Relaxed structures: Au

In pure Au, one Au atom in 32 was replaced by Al or Ge. All runs used one cell of 32 atoms, in which the atoms and the lattice relaxed.

Au (Im-3m), relaxed in optPBE-vdW (VASP):
{"group": "Im-3m", "cell": {"a": 3.322}, "sites": [["Au", "2a", 0, 0, 0]]}

Au (Im-3m), relaxed in r2SCAN+SOC (our DFT code):
{"group": "Im-3m", "cell": {"a": 3.268}, "sites": [["Au", "2a", 0, 0, 0]]}

Al substituting for Au in Au (Im-3m), 1 in 32, relaxed in r2SCAN (our DFT code):
{"group": "Fm-3m", "cell": {"a": 13.089}, "sites": [["Al", "4a", 0, 0, 0], ["Au", "4b", 0, 0, 0.5], ["Au", "8c", 0.25, 0.25, 0.25], ["Au", "24d", 0, 0.25, 0.25], ["Au", "24e", 0, 0, 0.2543], ["Au", "32f", 0.1195, 0.1195, 0.1195], ["Au", "32f", 0.1262, 0.1262, 0.3738]]}

Al substituting for Au in Au (Im-3m), 1 in 32, relaxed in PBEsol (our DFT code):
{"group": "Fm-3m", "cell": {"a": 12.956}, "sites": [["Al", "4a", 0, 0, 0], ["Au", "4b", 0, 0, 0.5], ["Au", "8c", 0.25, 0.25, 0.25], ["Au", "24d", 0, 0.25, 0.25], ["Au", "24e", 0, 0, 0.2532], ["Au", "32f", 0.1207, 0.1207, 0.1207], ["Au", "32f", 0.1259, 0.1259, 0.3741]]}

Al substituting for Au in Au (Im-3m), 1 in 32, relaxed in optPBE-vdW (VASP):
{"group": "Fm-3m", "cell": {"a": 13.266}, "sites": [["Al", "4a", 0, 0, 0], ["Au", "4b", 0, 0, 0.5], ["Au", "8c", 0.25, 0.25, 0.25], ["Au", "24d", 0, 0.25, 0.25], ["Au", "24e", 0, 0, 0.2547], ["Au", "32f", 0.1192, 0.1192, 0.1192], ["Au", "32f", 0.1262, 0.1262, 0.3738]]}

Al substituting for Au in Au (Im-3m), 1 in 32, relaxed in r2SCAN+SOC (our DFT code):
{"group": "Fm-3m", "cell": {"a": 13.044}, "sites": [["Al", "4a", 0, 0, 0], ["Au", "4b", 0, 0, 0.5], ["Au", "8c", 0.25, 0.25, 0.25], ["Au", "24d", 0, 0.25, 0.25], ["Au", "24e", 0, 0, 0.254], ["Au", "32f", 0.1198, 0.1198, 0.1198], ["Au", "32f", 0.1261, 0.1261, 0.3739]]}

Al substituting for Au in Au (Im-3m), 1 in 32, relaxed in HSE06 (our DFT code):
{"group": "Fm-3m", "cell": {"a": 13.092}, "sites": [["Al", "4a", 0, 0, 0], ["Au", "4b", 0, 0, 0.5], ["Au", "8c", 0.25, 0.25, 0.25], ["Au", "24d", 0, 0.25, 0.25], ["Au", "24e", 0, 0, 0.2536], ["Au", "32f", 0.1199, 0.1199, 0.1199], ["Au", "32f", 0.1259, 0.1259, 0.3741]]}

Ge substituting for Au in Au (Im-3m), 1 in 32, relaxed in r2SCAN (our DFT code):
{"group": "Fm-3m", "cell": {"a": 13.108}, "sites": [["Au", "4b", 0, 0, 0.5], ["Au", "8c", 0.25, 0.25, 0.25], ["Au", "24d", 0, 0.25, 0.25], ["Au", "24e", 0, 0, 0.2544], ["Au", "32f", 0.1222, 0.1222, 0.1222], ["Au", "32f", 0.126, 0.126, 0.374], ["Ge", "4a", 0, 0, 0]]}

Ge substituting for Au in Au (Im-3m), 1 in 32, relaxed in PBEsol (our DFT code):
{"group": "Fm-3m", "cell": {"a": 12.974}, "sites": [["Au", "4b", 0, 0, 0.5], ["Au", "8c", 0.25, 0.25, 0.25], ["Au", "24d", 0, 0.25, 0.25], ["Au", "24e", 0, 0, 0.2537], ["Au", "32f", 0.1226, 0.1226, 0.1226], ["Au", "32f", 0.1257, 0.1257, 0.3743], ["Ge", "4a", 0, 0, 0]]}

Ge substituting for Au in Au (Im-3m), 1 in 32, relaxed in optPBE-vdW (VASP):
{"group": "Fm-3m", "cell": {"a": 13.287}, "sites": [["Au", "4b", 0, 0, 0.5], ["Au", "8c", 0.25, 0.25, 0.25], ["Au", "24d", 0, 0.25, 0.25], ["Au", "24e", 0, 0, 0.2536], ["Au", "32f", 0.1229, 0.1229, 0.1229], ["Au", "32f", 0.1257, 0.1257, 0.3743], ["Ge", "4a", 0, 0, 0]]}

Ge substituting for Au in Au (Im-3m), 1 in 32, relaxed in r2SCAN+SOC (our DFT code):
{"group": "Fm-3m", "cell": {"a": 13.066}, "sites": [["Au", "4b", 0, 0, 0.5], ["Au", "8c", 0.25, 0.25, 0.25], ["Au", "24d", 0, 0.25, 0.25], ["Au", "24e", 0, 0, 0.2544], ["Au", "32f", 0.1223, 0.1223, 0.1223], ["Au", "32f", 0.126, 0.126, 0.374], ["Ge", "4a", 0, 0, 0]]}

Ge substituting for Au in Au (Im-3m), 1 in 32, relaxed in HSE06 (our DFT code):
{"group": "Fm-3m", "cell": {"a": 13.112}, "sites": [["Au", "4b", 0, 0, 0.5], ["Au", "8c", 0.25, 0.25, 0.25], ["Au", "24d", 0, 0.25, 0.25], ["Au", "24e", 0, 0, 0.254], ["Au", "32f", 0.1223, 0.1223, 0.1223], ["Au", "32f", 0.1258, 0.1258, 0.3742], ["Ge", "4a", 0, 0, 0]]}
